Relaxed surfaces of ErRe2 (P63/mmc)

Miller indices refer to the conventional cell with roughly a = 5.4 Å, c = 8.8 Å. A slab's termination, or an adsorbate's site, needn't be the most stable one. Unless it was free, the lattice is the bulk crystal's, which may come from another functional.

A (0001) slab (8 Er and 16 Re atoms), relaxed in RPBE:
24
Lattice="5.4282 0 0 0 9.4019 0 0 0 24.1145" pbc="T T F"
Re 0 9.363 8.006
Er 0 3.221 8.24
Er 2.714 7.747 8.17
Re 1.439 0.86 9.784
Re 3.989 0.86 9.784
Re 0 7.675 9.782
Re 2.714 3.188 9.886
Re 1.354 5.448 9.9
Re 4.075 5.448 9.9
Er 0 3.133 11.515
Er 2.714 7.83 11.482
Re 0 0.011 11.92
Re 2.714 4.69 12.194
Er 2.714 1.568 12.6
Er 0 6.273 12.632
Re 0 1.513 14.228
Re 1.361 8.655 14.215
Re 4.068 8.655 14.215
Re 1.275 3.841 14.33
Re 4.153 3.841 14.33
Re 2.714 6.428 14.332
Er 2.714 1.48 15.875
Er 0 6.356 15.944
Re 2.714 4.74 16.108

A (0001) slab with H added as an adsorbate (8 Er, 1 H and 16 Re atoms), relaxed in RPBE with the first 15 atoms held:
25
Lattice="5.4282 0 0 0 9.4019 0 0 0 24.1145" pbc="T T F"
Re 0 9.363 6.756
Er 2.714 7.747 6.92
Er 0 3.221 6.99
Re 1.439 0.86 8.534
Re 3.989 0.86 8.534
Re 0 7.675 8.532
Re 2.714 3.188 8.636
Re 1.354 5.448 8.65
Re 4.075 5.448 8.65
Er 2.714 7.83 10.232
Er 0 3.133 10.265
Re 0 0.011 10.67
Re 2.714 4.69 10.944
Er 2.714 1.568 11.35
Er 0 6.273 11.382
Re 0.031 1.518 12.991
Re 1.276 3.826 13.016
Re 1.392 8.637 12.97
Re 4.1 8.665 12.955
Re 4.148 3.862 13.079
Re 2.714 6.412 13.083
Er 2.744 1.53 14.613
Er 0.03 6.303 14.737
Re 2.893 4.827 14.918
H 3.851 5.635 16.239

A (0001) slab with H added as an adsorbate (8 Er, 1 H and 16 Re atoms), relaxed in RPBE with the first 15 atoms held:
25
Lattice="5.4282 0 0 0 9.4019 0 0 0 24.1145" pbc="T T F"
Re 0 9.363 6.756
Er 2.714 7.747 6.92
Er 0 3.221 6.99
Re 1.439 0.86 8.534
Re 3.989 0.86 8.534
Re 0 7.675 8.532
Re 2.714 3.188 8.636
Re 1.354 5.448 8.65
Re 4.075 5.448 8.65
Er 2.714 7.83 10.232
Er 0 3.133 10.265
Re 0 0.011 10.67
Re 2.714 4.69 10.944
Er 2.714 1.568 11.35
Er 0 6.273 11.382
Re 0 1.488 12.993
Re 1.359 8.63 12.963
Re 4.069 8.63 12.963
Re 1.247 3.856 13.062
Re 4.181 3.856 13.062
Re 2.714 6.383 13.058
Er 2.714 1.492 14.621
Er 0 6.33 14.751
Re 2.714 4.763 14.896
H 2.714 6.02 16.162

A (0001) slab with C added as an adsorbate (1 C, 8 Er and 16 Re atoms), relaxed in RPBE with the first 15 atoms held:
25
Lattice="5.4282 0 0 0 9.4019 0 0 0 24.1145" pbc="T T F"
Re 0 9.363 6.756
Er 2.714 7.747 6.92
Er 0 3.221 6.99
Re 1.439 0.86 8.534
Re 3.989 0.86 8.534
Re 0 7.675 8.532
Re 2.714 3.188 8.636
Re 1.354 5.448 8.65
Re 4.075 5.448 8.65
Er 2.714 7.83 10.232
Er 0 3.133 10.265
Re 0 0.011 10.67
Re 2.714 4.69 10.944
Er 2.714 1.568 11.35
Er 0 6.273 11.382
Re 1.409 8.608 12.899
Re 4.016 8.606 12.895
Re 0.002 1.602 12.973
Re 1.288 3.865 13.09
Re 4.143 3.865 13.09
Re 2.714 6.355 13.053
C 5.422 9.351 14.233
Er 2.726 1.451 14.611
Er 0 6.5 14.685
Re 2.716 4.745 14.9

A (0001) slab with C added as an adsorbate (1 C, 8 Er and 16 Re atoms), relaxed in RPBE with the first 15 atoms held:
25
Lattice="5.4282 0 0 0 9.4019 0 0 0 24.1145" pbc="T T F"
Re 0 9.363 6.756
Er 2.714 7.747 6.92
Er 0 3.221 6.99
Re 1.439 0.86 8.534
Re 3.989 0.86 8.534
Re 0 7.675 8.532
Re 2.714 3.188 8.636
Re 1.354 5.448 8.65
Re 4.075 5.448 8.65
Er 2.714 7.83 10.232
Er 0 3.133 10.265
Re 0 0.011 10.67
Re 2.714 4.69 10.944
Er 2.714 1.568 11.35
Er 0 6.273 11.382
Re 1.316 8.698 12.883
Re 4.112 8.698 12.883
Re 0 1.581 12.995
Re 1.272 3.835 13.084
Re 4.156 3.835 13.084
Re 2.714 6.337 13.158
C 2.714 8.212 14.262
Er 2.714 1.379 14.637
Er 0 6.367 14.656
Re 2.714 4.669 14.899

A (10-12) slab (16 Er and 32 Re atoms), relaxed in r2SCAN:
48
Lattice="5.3731 0 0 0 12.7693 0 0 0 27.7541" pbc="T T F"
Er 0 3.317 7.69
Re 1.381 0.603 8.206
Re 3.992 0.603 8.206
Er 2.687 10.6 8.313
Re 0 6.292 8.82
Re 2.687 2.571 9.218
Re 0 9.11 9.258
Re 0 11.736 9.511
Er 2.687 7.451 9.678
Re 1.356 4.691 10.065
Re 4.017 4.691 10.065
Er 0 1.872 10.612
Er 2.687 12.717 10.879
Re 1.393 9.886 11.197
Re 3.98 9.886 11.197
Er 0 7.083 11.608
Re 2.687 2.931 11.844
Re 2.687 5.539 12.243
Re 0 11.914 12.28
Re 2.687 8.22 12.791
Er 0 4.096 12.943
Re 1.363 1.274 13.361
Re 4.01 1.274 13.361
Er 2.687 11.207 13.735
Er 0 9.348 14.019
Re 1.323 6.511 14.393
Re 4.05 6.511 14.393
Er 2.687 3.69 14.811
Re 0 12.335 14.964
Re 0 2.247 15.511
Re 2.687 8.641 15.474
Re 0 4.855 15.91
Er 2.687 0.702 16.146
Re 1.294 10.669 16.557
Re 4.079 10.669 16.557
Er 0 7.838 16.875
Er 2.687 5.913 17.142
Re 1.33 3.094 17.689
Re 4.043 3.094 17.689
Er 0 0.334 18.076
Re 2.687 8.819 18.243
Re 0 5.214 18.536
Re 2.687 11.445 18.496
Re 2.687 1.494 18.934
Er 0 9.955 19.441
Re 1.306 7.182 19.548
Re 4.067 7.182 19.548
Er 2.687 4.468 20.065

A (10-10) slab (12 Er and 24 Re atoms), relaxed in r2SCAN:
36
Lattice="5.3731 0 0 0 8.7432 0 0 0 27.7681" pbc="T T F"
Er 0 4.806 7.615
Er 0 8.309 7.615
Re 2.687 6.557 7.964
Re 1.279 2.186 8.527
Re 4.094 2.186 8.527
Re 2.687 0.108 9.124
Re 2.687 4.263 9.124
Re 1.261 6.557 9.994
Re 4.112 6.557 9.994
Er 0 0.551 10.787
Er 0 3.821 10.787
Re 2.687 2.186 10.92
Er 2.687 4.919 12.305
Re 0 6.557 12.279
Er 2.687 8.196 12.305
Re 1.371 2.186 13.118
Re 4.002 2.186 13.118
Re 0 0 13.884
Re 0 4.372 13.884
Re 1.371 6.557 14.651
Re 4.002 6.557 14.651
Er 2.687 0.547 15.463
Re 0 2.186 15.489
Er 2.687 3.824 15.463
Re 2.687 6.557 16.848
Er 0 4.922 16.981
Er 0 8.193 16.981
Re 1.261 2.186 17.775
Re 4.112 2.186 17.775
Re 2.687 4.48 18.644
Re 2.687 8.635 18.644
Re 1.279 6.557 19.241
Re 4.094 6.557 19.241
Re 2.687 2.186 19.804
Er 0 0.434 20.153
Er 0 3.938 20.153

A (10-11) slab (24 Er and 48 Re atoms), relaxed in r2SCAN:
72
Lattice="10.2623 0 0 -2.8132 10.3714 0 0 0 27.6031" pbc="T T F"
Re 3.9 1.064 7.915
Er 6.894 4.668 8.092
Er 5.631 9.893 8.107
Re 1.285 0.355 8.336
Re -0.48 5.428 8.266
Er 1.873 3.324 8.662
Er 0.478 8.449 8.677
Re 5.615 0.045 9.328
Re 4.852 2.78 9.353
Re 3.513 7.936 9.44
Re 4.21 5.363 9.452
Re 7.333 2.003 9.783
Re 5.996 7.203 9.788
Re -0.977 3.841 9.937
Re -1.709 6.556 9.934
Re -2.346 9.089 9.944
Re -0.246 1.361 9.954
Er 2.815 0.76 10.641
Er 1.335 5.93 10.588
Re 3.481 3.776 11.346
Er 6.528 4.56 11.328
Er 5.132 9.749 11.325
Re 2.093 8.87 11.356
Re 0.898 3.022 11.747
Re -0.527 8.213 11.744
Re 8.574 2.316 12.142
Er 5.579 1.507 12.201
Er 4.163 6.705 12.215
Re 7.194 7.534 12.168
Er -0.964 5.301 12.836
Er 0.457 0.129 12.85
Re 2.027 4.762 13.45
Re 1.35 7.291 13.448
Re 2.778 2.117 13.46
Re 0.66 9.943 13.457
Re 4.632 4.038 13.793
Re 3.233 9.23 13.811
Re 7.9 0.78 14.143
Re 7.205 3.325 14.146
Re 6.515 5.977 14.155
Re 5.838 8.506 14.153
Er -0.041 2.768 14.753
Er -1.433 7.966 14.768
Er 5.099 1.389 15.402
Re 0.671 5.734 15.435
Er 3.702 6.563 15.388
Re 2.104 0.581 15.461
Re 8.392 5.055 15.859
Re 6.967 10.245 15.856
Re 5.772 4.398 16.247
Er 2.733 3.519 16.278
Er 1.337 8.707 16.275
Re 4.384 9.492 16.257
Er 7.863 2.136 16.962
Er 6.53 7.337 17.015
Re 0.662 1.536 17.65
Re -0.051 4.179 17.659
Re -0.688 6.712 17.669
Re -1.42 9.427 17.666
Re 3.345 0.893 17.82
Re 1.869 6.065 17.815
Re 5.827 0.116 18.25
Re 4.352 5.332 18.164
Re 3.655 7.904 18.151
Re 5.063 2.852 18.275
Er 7.387 4.819 18.926
Er 5.992 9.943 18.941
Re 9.393 2.542 19.268
Re -1.917 7.84 19.337
Er 2.234 3.375 19.496
Er 0.971 8.6 19.511
Re 6.778 1.833 19.688

A (11-22) slab (20 Er and 40 Re atoms), relaxed in r2SCAN:
60
Lattice="9.3065 0 0 0 10.2623 0 0 0 26.7244" pbc="T T F"
Re 3.115 0.474 7.85
Er 7.685 1.776 8.334
Er 6.256 6.995 8.386
Re 0.962 10.121 8.816
Re 4.599 2.135 8.877
Er 1.579 2.81 8.958
Re 4.075 4.794 9.012
Re 8.502 4.869 9.004
Re 9.262 7.627 9.009
Er 3.064 7.899 8.968
Re 5.407 9.94 8.957
Re 6.288 4.124 9.762
Re 7.703 9.322 9.847
Er 1.581 5.567 10.833
Er 3.071 0.413 10.853
Re 9.303 0.887 10.966
Re 8.591 3.471 10.993
Re 4.636 6.072 11.02
Re 3.814 3.415 11.129
Re 0.81 8.527 11.149
Re 5.405 8.588 11.051
Er 6.231 1.399 11.331
Er 7.735 6.496 11.342
Re 1.6 2.746 12.227
Re 3.059 7.899 12.258
Er 6.193 4.177 13.037
Er 7.76 9.305 13.053
Re 3.86 2.083 13.346
Re 8.531 2.066 13.35
Re 0 4.636 13.362
Re 0.775 7.206 13.374
Re 5.447 7.189 13.379
Re 4.653 9.767 13.362
Er 3.114 5.095 13.688
Er 1.546 10.228 13.672
Re 6.247 1.373 14.466
Re 7.706 6.525 14.497
Er 1.571 2.775 15.383
Er 3.076 7.873 15.393
Re 8.496 0.744 15.575
Re 5.492 5.857 15.596
Re 3.902 0.684 15.674
Re 4.67 3.199 15.704
Re 0.715 5.801 15.732
Re 0.003 8.385 15.758
Er 7.726 3.705 15.891
Er 6.236 8.858 15.872
Re 1.604 10.212 16.877
Re 3.019 5.148 16.963
Re 0.045 1.644 17.716
Re 0.805 4.403 17.72
Re 5.232 4.477 17.712
Er 6.242 1.372 17.757
Er 7.727 6.462 17.767
Re 4.708 7.137 17.847
Re 3.9 9.594 17.768
Re 8.345 9.413 17.909
Er 3.051 2.276 18.339
Er 1.622 7.496 18.391
Re 6.192 8.798 18.874

A (10-11) slab (12 Er and 24 Re atoms), relaxed in r2SCAN with the first 14 atoms held:
36
Lattice="5.3731 0 0 2.6865 9.9044 0 0 0 27.2258" pbc="T T F"
Re 2.687 4.35 11.37
Re 2.687 1.673 11.748
Re 5.373 8.9 12.125
Er 5.373 5.781 12.177
Er 5.373 0.465 12.862
Re 1.309 3.229 13.477
Re 4.064 3.229 13.477
Re 2.687 5.532 13.802
Re 4.064 7.835 14.126
Re 6.682 7.835 14.126
Er 2.687 0.695 14.741
Er 5.373 5.283 15.426
Re 5.373 2.164 15.478
Re 2.687 9.391 15.855
Re 5.374 3.99 7.906
Er 2.686 8.013 8.076
Re 5.373 1.28 8.343
Er 2.687 2.652 8.631
Re 3.973 5.408 9.332
Re 6.775 5.407 9.333
Re 5.373 7.608 9.753
Re 1.384 0.093 9.951
Re 3.989 0.093 9.951
Er 5.373 2.885 10.647
Er 2.687 7.499 11.293
Er 2.686 3.555 16.272
Re 2.687 6.691 16.306
Er 5.373 8.192 17.001
Re 1.302 1.057 17.663
Re 4.07 1.057 17.663
Re 5.373 3.385 17.833
Re 4.051 5.591 18.163
Re 6.694 5.591 18.163
Er 2.687 8.383 18.914
Re 2.686 0.106 19.326
Er 2.686 3.163 19.49

A (10-13) slab (20 Er and 40 Re atoms), relaxed in r2SCAN with the first 19 atoms held:
60
Lattice="5.3731 0 0 2.6865 16.4717 0 0 0 27.4028" pbc="T T F"
Re 3.995 14.362 11.54
Re 6.751 14.362 11.54
Er 2.687 0.718 11.708
Re 5.373 4.829 12.353
Re 2.687 8.585 12.58
Re 5.373 12.34 12.807
Er 2.687 16.451 13.452
Re 1.378 2.807 13.62
Re 3.995 2.807 13.62
Er 2.687 5.667 13.766
Re 5.373 14.849 13.815
Er 5.373 7.558 13.864
Re 4.064 10.419 14.01
Re 6.682 10.419 14.01
Er 2.687 13.246 14.178
Re 2.687 0.885 14.823
Re 5.373 4.641 15.05
Re 2.687 8.397 15.277
Er 5.373 12.508 15.922
Re 5.373 0.308 7.935
Re 2.686 3.747 8.052
Er 5.373 7.97 8.418
Re 4.066 10.71 8.822
Re 6.68 10.71 8.822
Er 2.686 13.485 8.779
Er 5.373 15.6 8.907
Re 1.367 1.969 9.081
Re 4.006 1.969 9.081
Re 2.686 6.224 9.086
Er 5.373 4.642 9.178
Re 2.687 8.882 9.803
Re 5.373 12.519 10.107
Re 2.687 16.26 10.325
Er 2.687 3.943 11.026
Re 1.291 6.784 11.113
Re 4.082 6.784 11.113
Er 5.373 9.617 11.318
Re 5.373 2.331 11.356
Er 2.687 11.511 11.411
Er 5.373 1.715 16.207
Re 2.687 10.852 16.211
Re 3.994 15.328 16.18
Re 6.753 15.328 16.18
Er 2.687 3.61 16.314
Re 1.4 6.439 16.519
Re 3.973 6.439 16.519
Er 5.373 9.293 16.585
Re 2.687 13.425 17.4
Re 2.687 0.705 17.54
Re 5.373 4.364 17.833
Re 4.014 11.369 18.432
Re 6.732 11.37 18.432
Re 5.373 7.049 18.533
Er 2.687 8.633 18.467
Er 5.373 14.102 18.733
Re 1.382 2.539 18.799
Re 3.991 2.539 18.799
Er 2.687 16.294 18.863
Er 2.687 5.28 19.218
Re 5.373 9.563 19.486

A (0001) slab (16 Er and 32 Re atoms), relaxed in r2SCAN:
48
Lattice="5.3731 0 0 0 9.3065 0 0 0 32.7664" pbc="T T F"
Re 0 0.037 8.01
Er 2.687 1.658 8.168
Er 0 6.144 8.215
Re 0 1.716 9.751
Re 1.337 3.923 9.837
Re 4.036 3.923 9.837
Re 2.687 6.157 9.823
Re 1.432 8.48 9.767
Re 3.941 8.48 9.767
Er 2.687 1.56 11.449
Er 0 6.21 11.456
Re 0 0 11.945
Re 2.687 4.664 12.096
Er 2.687 7.763 12.549
Er 0 3.105 12.558
Re 1.368 0.789 14.175
Re 4.005 0.789 14.175
Re 2.687 3.04 14.199
Re 1.297 5.463 14.201
Re 4.076 5.463 14.201
Re 0 7.748 14.182
Er 2.687 7.762 15.847
Er 0 3.099 15.856
Re 2.687 4.654 16.344
Re 0 9.305 16.423
Er 2.687 1.554 16.91
Er 0 6.197 16.92
Re 0 1.613 18.567
Re 1.319 3.864 18.591
Re 4.054 3.864 18.591
Re 2.687 6.212 18.584
Re 1.39 8.497 18.565
Re 3.983 8.497 18.565
Er 2.687 1.549 20.209
Er 0 6.196 20.217
Re 0 9.296 20.67
Re 2.687 4.653 20.821
Er 0 3.093 21.318
Er 2.687 7.75 21.311
Re 1.349 0.73 22.93
Re 4.024 0.73 22.93
Re 0 7.802 22.943
Re 2.687 2.937 23.015
Re 1.255 5.48 22.999
Re 4.118 5.48 22.999
Er 0 2.995 24.599
Er 2.687 7.815 24.552
Re 2.687 4.617 24.756

A (11-22) slab (20 Er and 40 Re atoms), relaxed in r2SCAN with the first 22 atoms held:
60
Lattice="9.3065 0 0 0 10.2623 0 0 0 25.8643" pbc="T T F"
Re 6.244 4.18 11.358
Re 7.716 9.311 11.358
Er 3.102 0.449 12.218
Er 1.551 5.58 12.218
Re 0 0.911 12.502
Re 3.858 3.459 12.531
Re 8.511 3.495 12.473
Re 4.653 6.042 12.502
Re 0.795 8.59 12.531
Re 5.449 8.626 12.473
Er 6.204 1.374 12.787
Er 7.755 6.505 12.787
Re 1.591 2.774 13.647
Re 3.062 7.905 13.647
Er 6.204 4.173 14.507
Er 7.755 9.304 14.507
Re 3.858 2.088 14.762
Re 8.511 2.052 14.82
Re 0 4.636 14.791
Re 0.795 7.219 14.762
Re 5.449 7.183 14.82
Re 4.653 9.767 14.791
Er 3.011 3.296 7.551
Er 1.642 8.427 7.551
Re 5.169 1.1 8.124
Re 0.67 1.166 8.122
Re 0.038 3.609 8.128
Er 6.288 4.13 8.054
Re 8.79 6.232 8.124
Re 3.983 6.297 8.122
Re 4.615 8.74 8.128
Er 7.672 9.261 8.054
Re 2.982 0.473 9.005
Re 1.671 5.605 9.005
Er 7.694 1.818 9.945
Er 6.265 6.949 9.945
Re 4.662 2.372 10.172
Re 3.909 4.905 10.16
Re 9.298 7.503 10.172
Re 0.744 10.036 10.16
Re 8.5 4.79 10.261
Re 5.459 9.921 10.261
Er 1.568 2.795 10.512
Er 3.085 7.926 10.512
Er 3.09 5.102 15.015
Er 1.563 10.234 15.015
Re 6.272 1.334 16.063
Re 7.688 6.465 16.063
Re 8.547 0.652 16.943
Er 1.549 2.742 16.872
Re 4.563 3.134 16.932
Re 5.413 5.783 16.943
Er 3.104 7.873 16.872
Re 0.09 8.265 16.932
Re 3.718 0.564 17.017
Re 0.935 5.695 17.017
Er 7.657 3.695 17.47
Er 6.303 8.826 17.47
Re 3.184 5.089 17.929
Re 1.47 10.22 17.929

A (21-32) slab (28 Er and 56 Re atoms), relaxed in r2SCAN:
84
Lattice="10.2623 0 0 -4.6358 13.055 0 0 0 26.5632" pbc="T T F"
Er 4.827 3.616 7.68
Re -2.156 6.948 8.025
Er 1.435 10.274 8.072
Re 5.621 0.484 8.152
Re 3.702 7.949 8.381
Re 5.799 6.421 8.526
Er -0.443 2.314 8.569
Re 3.373 12.831 8.556
Re 7.579 4.512 8.855
Re 3.133 5.67 9.016
Er 6.52 9.316 9.032
Er -1.399 11.722 9.188
Re 5.773 12.389 9.17
Re 6.9 2.145 9.41
Er 0.128 5.515 9.518
Re -0.78 8.515 9.451
Re 2.411 3.43 9.687
Re 4.191 1.501 9.961
Re 1.809 7.998 9.989
Er 3.745 10.447 10.409
Re 1.458 12.494 10.364
Re 1.668 0.974 10.472
Re 4.533 7.475 10.701
Er 5.179 4.389 10.804
Er 7.544 6.73 10.957
Re 8.255 3.65 11.078
Re 0.701 10.176 11.105
Er 8.879 0.587 11.303
Re -3.693 11.556 11.328
Re 0.555 3.091 11.56
Re -1.822 9.652 11.603
Er 2.374 5.591 11.975
Re 0.046 7.673 11.983
Re 5.872 9.025 12.194
Re 3.107 2.545 12.252
Er -0.873 12.55 12.371
Er 6.092 1.771 12.507
Re -0.625 5.289 12.712
Re 2.143 11.756 12.743
Re 5.169 6.611 13.037
Er 2.831 8.684 12.969
Re 7.033 4.709 13.282
Re 4.715 11.236 13.282
Re 8.897 2.807 13.526
Er 0.973 0.734 13.594
Re -2.975 10.717 13.82
Re 4.429 4.129 13.851
Er -2.288 7.647 14.056
Er 0.041 9.923 14.193
Re 0.697 6.873 14.311
Re 8.194 0.393 14.369
Re 3.758 1.745 14.581
Er 1.43 3.827 14.588
Re 3.249 6.327 15.003
Re 0.991 12.821 14.96
Re 2.861 10.917 15.236
Er 5.187 8.831 15.26
Re 5.811 5.767 15.485
Re -1.533 12.296 15.459
Er 6.522 2.688 15.606
Er -1.375 5.029 15.759
Re 9.533 1.942 15.862
Re 2.136 8.443 16.091
Re -2.29 9.979 16.2
Er 5.686 12.026 16.154
Re 1.995 1.419 16.574
Re -0.387 7.917 16.602
Re 1.392 5.988 16.876
Er 3.676 3.903 17.046
Re 4.584 0.903 17.112
Re 7.167 7.273 17.153
Re 3.658 10.084 17.393
Er 0.567 10.751 17.375
Er 7.546 0.101 17.531
Re 0.671 3.748 17.547
Re 6.488 4.905 17.709
Re 8.267 2.997 18.037
Er 4.247 7.104 17.994
Re 6.057 9.642 18.007
Re 0.102 1.469 18.182
Re -1.817 8.934 18.411
Re 5.96 2.47 18.539
Er -2.267 12.198 18.491
Er -1.023 5.801 18.883

A (21-30) slab (24 Er and 48 Re atoms), relaxed in r2SCAN:
72
Lattice="8.7432 0 0 0 14.2159 0 0 0 25.2463" pbc="T T F"
Er 4.791 13.169 7.68
Er 8.324 13.169 7.68
Re 6.557 6.443 7.826
Re 2.186 4.431 8.168
Re 2.186 11.727 8.171
Re 0.002 10.262 8.413
Re 4.369 10.262 8.413
Re 6.557 8.816 8.496
Er 0.497 7.185 8.663
Er 3.874 7.185 8.663
Re 6.557 1.324 8.789
Re 2.186 14.097 8.91
Er 4.893 4.009 9.209
Er 8.221 4.009 9.209
Re 6.557 11.23 9.4
Re 2.186 2.423 9.589
Re 2.186 9.634 9.726
Re 0.027 0.966 9.954
Re 4.345 0.966 9.954
Re 6.557 6.59 10.142
Re 2.186 5.119 10.388
Re 6.557 13.521 10.35
Er 0.551 12.18 10.688
Er 3.821 12.18 10.688
Re 6.557 2.06 11.216
Er 4.932 9.131 11.156
Er 8.183 9.131 11.156
Re 2.186 7.742 11.386
Re 2.186 0.475 11.606
Re 0.037 6.109 11.642
Re 4.335 6.109 11.642
Re 6.557 4.567 11.946
Er 0.558 3.052 12.245
Er 3.814 3.052 12.245
Re 6.557 11.675 12.15
Re 2.186 10.145 12.403
Re 6.557 7.117 12.844
Er 4.93 14.21 13.001
Er 8.185 14.21 13.001
Re 2.186 5.588 13.096
Re 2.186 12.695 13.3
Re 6.557 2.572 13.64
Re 4.409 11.153 13.604
Re 8.706 11.153 13.604
Re 6.557 9.52 13.86
Re 2.186 0.987 14.031
Er 0.561 8.131 14.091
Er 3.811 8.131 14.091
Er 4.922 5.082 14.558
Er 8.192 5.082 14.558
Re 2.186 3.741 14.896
Re 6.557 12.143 14.858
Re 2.186 10.672 15.104
Re 4.398 2.08 15.292
Re 8.716 2.08 15.292
Re 6.557 7.628 15.52
Re 6.557 0.623 15.657
Re 2.186 6.032 15.846
Er 0.522 13.253 16.037
Er 3.85 13.253 16.037
Re 6.557 3.165 16.336
Re 2.186 1.722 16.457
Er 4.869 10.077 16.583
Er 8.246 10.077 16.583
Re 4.374 7.001 16.834
Re 8.741 7.001 16.834
Re 2.186 8.446 16.751
Re 6.557 5.535 17.076
Re 6.557 12.831 17.078
Re 2.186 10.82 17.42
Er 0.419 4.093 17.566
Er 3.953 4.093 17.566

A (0001) slab (8 Er and 16 Re atoms), relaxed in r2SCAN with the first 12 atoms held:
24
Lattice="5.3731 0 0 -2.6865 4.6532 0 0 0 32.2233" pbc="T T F"
Re 0 0 12.012
Er 0 3.102 12.555
Re 1.378 0.795 14.197
Re 3.995 0.795 14.197
Re 2.687 3.062 14.197
Er 0 3.102 15.84
Re 0 0 16.383
Er 2.687 1.551 16.926
Re 0 1.591 18.569
Re -1.309 3.858 18.569
Re 1.309 3.858 18.569
Er 2.687 1.551 20.212
Re 0 0 7.997
Er 2.687 1.551 8.141
Re 0 1.626 9.812
Re -1.279 3.84 9.812
Re 1.279 3.84 9.812
Er 2.687 1.551 11.471
Re 0 0 20.697
Er 0 3.102 21.317
Re 1.357 0.783 22.948
Re 4.016 0.783 22.948
Re 2.687 3.086 22.948
Er 0 3.102 24.497

A (11-20) slab (16 Er and 32 Re atoms), relaxed in r2SCAN:
48
Lattice="8.7432 0 0 0 9.3065 0 0 0 25.9574" pbc="T T F"
Re 6.557 0.996 7.914
Re 2.186 8.31 7.914
Er 0.496 1.595 8.854
Er 3.876 1.595 8.854
Er 4.867 7.712 8.854
Er 8.247 7.712 8.854
Re 6.557 3.203 8.986
Re 2.186 6.103 8.986
Re 0 4.653 9.108
Re 4.372 4.653 9.108
Re 6.557 0.737 10.233
Re 2.186 8.57 10.233
Re 2.186 3.836 10.269
Re 6.557 5.47 10.269
Re 0 0 11.62
Re 4.372 0 11.62
Re 2.186 1.649 11.619
Er 4.925 3.095 11.633
Er 8.19 3.095 11.633
Er 0.553 6.211 11.633
Er 3.819 6.211 11.633
Re 6.557 7.658 11.619
Re 6.557 0.799 12.961
Re 2.186 3.854 12.997
Re 6.557 5.452 12.997
Re 2.186 8.507 12.961
Er 0.553 1.558 14.324
Er 3.819 1.558 14.324
Re 6.557 3.004 14.339
Re 0 4.653 14.338
Re 4.372 4.653 14.338
Re 2.186 6.302 14.339
Er 4.925 7.749 14.324
Er 8.19 7.749 14.324
Re 6.557 0.817 15.689
Re 2.186 3.917 15.724
Re 6.557 5.39 15.724
Re 2.186 8.49 15.689
Re 0 0 16.85
Re 4.372 0 16.85
Re 2.186 1.45 16.972
Re 6.557 7.856 16.972
Er 4.867 3.058 17.104
Er 8.247 3.058 17.104
Er 0.496 6.248 17.104
Er 3.876 6.248 17.104
Re 2.186 3.657 18.043
Re 6.557 5.65 18.043
